Relaxed point defects in Hf2Sb (I4/mmm)

Each is one defect in a periodic cell, named by the atoms that it adds and removes. Nearby atoms may have rearranged, and its site needn't be the most stable one. Unless it was free, the lattice is the bulk crystal's, which may come from another functional.

One Hf vacancy (Hf71Sb36), relaxed in r2SCAN:
107
Lattice="12.2941 0 0 0 12.2941 0 -18.4411 -18.4411 15.6245" pbc="T T T"
Hf 6.147 -0.002 0.003
Hf 6.147 4.1 0.003
Hf 4.096 6.149 0.008
Hf 8.198 6.149 0.008
Hf 12.294 6.15 -0.001
Hf 2.046 8.196 0.001
Hf 6.147 8.196 0.032
Hf 10.248 8.196 0.001
Hf 4.096 10.243 0.008
Hf 8.198 10.243 0.008
Hf 12.294 10.242 -0.001
Sb 0 0.008 2.15
Sb 0 4.09 2.15
Sb 4.099 -0.004 2.166
Sb 8.195 -0.004 2.166
Sb 4.099 4.102 2.166
Sb 8.195 4.102 2.166
Sb 0 8.196 2.174
Sb 4.089 8.196 2.187
Sb 8.205 8.196 2.187
Hf -2.06 2.049 2.704
Hf 2.06 2.049 2.704
Hf 6.147 2.049 2.732
Hf -2.04 -2.041 2.763
Hf 2.04 -2.041 2.763
Hf 6.147 -2.043 2.766
Hf -2.04 6.139 2.763
Hf 2.04 6.139 2.763
Hf 6.147 6.141 2.766
Hf -4.1 -0.008 5.034
Hf 0 -0.017 5.01
Hf 4.1 -0.008 5.034
Hf -4.1 4.106 5.034
Hf 0 4.115 5.01
Hf 4.1 4.106 5.034
Hf -4.057 -4.098 5.06
Hf 0 -4.098 5.056
Hf 4.057 -4.098 5.06
Sb -6.147 2.049 5.633
Sb -2.025 2.049 5.6
Sb 2.025 2.049 5.6
Sb -2.034 -6.178 5.676
Sb 2.034 -6.178 5.676
Sb -6.147 -6.131 5.669
Sb -6.147 -2.065 5.669
Sb -2.034 -2.018 5.676
Sb 2.034 -2.018 5.676
Hf -1.876 -8.37 7.812
Hf 1.876 -8.37 7.812
Hf -6.147 -8.199 7.812
Hf -8.251 -6.202 7.812
Hf -4.043 -6.202 7.812
Hf 0 -6.163 7.848
Hf -6.147 -4.098 7.812
Hf -2.046 -4.098 7.813
Hf 2.046 -4.098 7.813
Hf -8.251 -1.994 7.812
Hf -4.043 -1.994 7.812
Hf 0 -2.033 7.848
Hf -6.147 0.003 7.812
Hf -1.876 0.173 7.812
Hf 1.876 0.173 7.812
Hf -8.212 2.049 7.777
Hf -4.082 2.049 7.777
Sb -8.227 -8.211 9.949
Sb -4.067 -8.211 9.949
Sb -8.227 0.015 9.949
Sb -4.067 0.015 9.949
Sb 0 -8.22 10.024
Sb -8.18 -4.098 9.955
Sb -4.114 -4.098 9.955
Sb 0 -4.098 9.992
Sb 0 0.024 10.024
Hf -10.228 -10.245 10.615
Hf -6.147 -10.245 10.569
Hf -2.066 -10.245 10.615
Hf -6.147 -6.188 10.565
Hf -10.237 -6.145 10.59
Hf -2.057 -6.145 10.59
Hf -10.237 -2.051 10.59
Hf -2.057 -2.051 10.59
Hf -6.147 -2.008 10.565
Hf -12.294 -12.305 12.92
Hf -8.205 -12.285 12.861
Hf -4.09 -12.285 12.861
Hf -12.294 -8.185 12.92
Hf -8.205 -8.205 12.861
Hf -4.09 -8.205 12.861
Hf -12.294 -4.098 12.893
Hf -8.202 -4.098 12.858
Hf -4.092 -4.098 12.858
Sb -6.147 -14.335 13.437
Sb -6.147 -6.156 13.437
Sb -14.347 -14.344 13.459
Sb -10.241 -14.344 13.459
Sb -14.335 -10.245 13.475
Sb -10.253 -10.245 13.475
Sb -6.147 -10.245 13.45
Sb -14.347 -6.146 13.459
Sb -10.241 -6.146 13.459
Hf -14.345 -16.392 15.621
Hf -10.243 -16.392 15.621
Hf -6.147 -16.392 15.593
Hf -16.394 -14.341 15.616
Hf -8.194 -14.341 15.616
Hf -16.394 -6.149 15.616
Hf -8.194 -6.149 15.616
